Relaxed point defects in CuInTe2 (I-42d)

Each is one defect in a periodic cell, named by the atoms that it adds and removes. Nearby atoms may have rearranged, and its site needn't be the most stable one. Unless it was free, the lattice is the bulk crystal's, which may come from another functional.

One Te vacancy (Cu12In12Te23, charge +1, atomic moments summing to 0.6 μB), relaxed in r2SCAN+rVV10:
47
Lattice="3.0989 -9.2967 -6.2088 3.0989 9.2967 -6.2088 9.2967 -3.0989 6.2088" pbc="T T T"
Cu 6.199 -3.183 -9.317
In 9.513 -0.18 -9.136
Cu 5.925 3.466 -9.032
Te 7.695 -1.774 -7.777
Te 4.647 1.723 -7.788
Te 4.727 -4.501 -7.672
Cu 3.166 -3.072 -6.262
Cu 9.261 -3.138 -6.242
In 6.208 0.027 -6.178
In 12.404 -0.024 -6.171
In 6.168 6.157 -6.218
In 5.944 -6.46 -5.877
Te 7.916 -4.675 -4.681
Te 10.592 -1.572 -4.69
Te 4.443 -1.531 -4.661
Te 7.957 1.579 -4.65
Te 4.427 4.602 -4.683
Te 14.168 -4.674 -4.623
Cu 9.338 -6.124 -3.126
In 12.365 -3.101 -3.139
In 6.25 -3.05 -3.131
Cu 9.316 0.022 -3.14
Cu 3.169 0.071 -3.119
In 6.164 3.083 -3.064
Te 10.836 -11.002 -1.609
Te 7.81 -7.499 -1.56
Te 1.622 -1.332 -1.602
Te 7.778 -1.292 -1.567
Te 10.862 1.352 -1.59
Te 7.758 4.871 -1.587
Te 4.724 -4.839 -1.549
Te 10.865 -4.833 -1.533
Te 4.609 1.377 -1.481
Cu 12.097 5.841 -0.337
Cu 6.239 -6.223 0.01
In 9.317 -3.047 -0.006
Cu 12.386 -0.019 -0.049
Cu 6.239 0.054 -0.032
In 9.305 3.106 -0.037
Te 11.085 -7.703 1.488
Te 7.544 -4.621 1.523
Te 4.888 -1.547 1.455
Te 7.556 1.581 1.549
Te 11.072 -1.52 1.555
In 9.301 -6.172 3.076
Cu 6.187 -3.07 3.061
In 9.355 0.081 3.101

One interstitial Te atom (Cu12In12Te25, charge -1, atomic moments summing to 0.7 μB), loosely relaxed in r2SCAN+rVV10:
49
Lattice="3.0989 -9.2967 -6.2088 3.0989 9.2967 -6.2088 9.2967 -3.0989 6.2088" pbc="T T T"
Cu 6.021 -3.098 -9.276
In 9.313 -0.098 -9.287
Cu 6.221 3.087 -9.283
Te 7.662 -1.812 -7.777
Te 4.607 1.892 -7.686
Te 4.616 -4.48 -7.443
Cu 9.286 -3.116 -6.294
Cu 3.175 -9.194 -6.221
In 6.14 0.018 -6.249
Cu 9.287 3.056 -6.227
In 6.286 -6.186 -6.066
Cu 3.086 -3.004 -6.095
Te 10.624 -1.587 -4.756
Te 7.998 1.445 -4.734
Te 4.506 -7.765 -4.584
Te 8.037 -4.57 -4.617
Te 14.116 -4.296 -4.598
Te 4.428 -1.472 -4.603
Te 4.881 4.605 -4.642
In 6.221 -3.049 -3.177
Cu 9.261 -0.133 -3.226
Cu 9.188 -6.158 -3.005
In 12.338 -2.938 -3.026
Cu 3.029 -0.06 -3.023
In 6.411 2.987 -3.045
Te 10.757 1.347 -1.845
Te 10.885 -11.048 -1.574
Te 4.758 -4.865 -1.634
Te 10.899 -4.903 -1.591
Te 7.752 -1.342 -1.569
Te 4.579 1.386 -1.6
Te 7.821 4.889 -1.554
Te 7.733 -7.603 -1.52
Te 1.539 -1.423 -1.479
In 9.25 -3.225 -0.103
In 3.306 -3.091 -0.055
Cu 6.139 0.024 -0.107
In 9.343 -9.312 0.017
Cu 12.214 0.007 0.02
In 9.245 3.125 0.079
Te 11.118 -7.768 1.55
Te 7.514 -4.693 1.51
Te 7.21 1.643 1.517
Te 10.935 -1.829 1.55
Te 4.955 -1.524 1.559
Te 10.99 1.585 1.558
In 9.323 -6.22 3.025
In 9.166 0.1 3.033
Cu 6.263 -3.11 3.083

One interstitial In atom (Cu12In13Te24, charge +3), loosely relaxed in r2SCAN+rVV10:
49
Lattice="3.0989 -9.2967 -6.2088 3.0989 9.2967 -6.2088 9.2967 -3.0989 6.2088" pbc="T T T"
Cu 6.169 -3.133 -9.366
Te 7.63 -1.699 -7.825
Te 4.592 1.834 -7.778
Te 4.666 -4.515 -7.692
Cu 9.16 -3.038 -6.261
Cu 3.131 -3.073 -6.177
In 6.145 0.062 -6.212
In 12.332 0.072 -6.163
In 6.307 -6.258 -6.142
Te 8.031 1.556 -4.753
Te 4.425 -7.717 -4.653
Te 8.058 -4.676 -4.659
Te 14.124 -4.586 -4.729
Te 4.513 -1.581 -4.655
Te 10.594 -1.574 -4.71
Te 4.642 4.721 -4.746
Cu 9.273 -0.03 -3.169
In 6.225 2.979 -3.174
In 6.192 -9.285 -3.142
Cu 3.1 -6.162 -3.09
Cu 9.43 -6.218 -3.122
In 6.28 -3.135 -3.118
In 12.326 -3.054 -3.077
Cu 3.234 -0.022 -3.093
Te 7.527 5.023 -1.754
Te 10.755 1.46 -1.66
Te 7.784 -7.529 -1.63
Te 4.692 -4.857 -1.579
Te 1.584 -1.278 -1.596
Te 7.789 -1.336 -1.568
Te 10.895 -4.874 -1.528
Te 4.742 1.314 -1.522
Te 10.668 -11.187 -1.41
In 9.144 3.409 -0.281
Cu 6.279 -6.167 -0.065
In 3.28 -2.948 -0.123
In 9.307 -3.105 -0.042
Cu 0.066 0.032 -0.025
Cu 6.369 0.068 0.023
Cu 12.351 0.101 -0.031
Te 11.088 -7.749 1.534
Te 7.558 -4.633 1.528
Te 4.946 -1.434 1.531
In 10.86 1.564 1.527
Te 11.098 -1.585 1.617
Te 7.771 1.551 1.568
In 9.381 -6.127 3.036
Cu 6.184 -3.089 3.019
In 9.236 -0.277 3.398
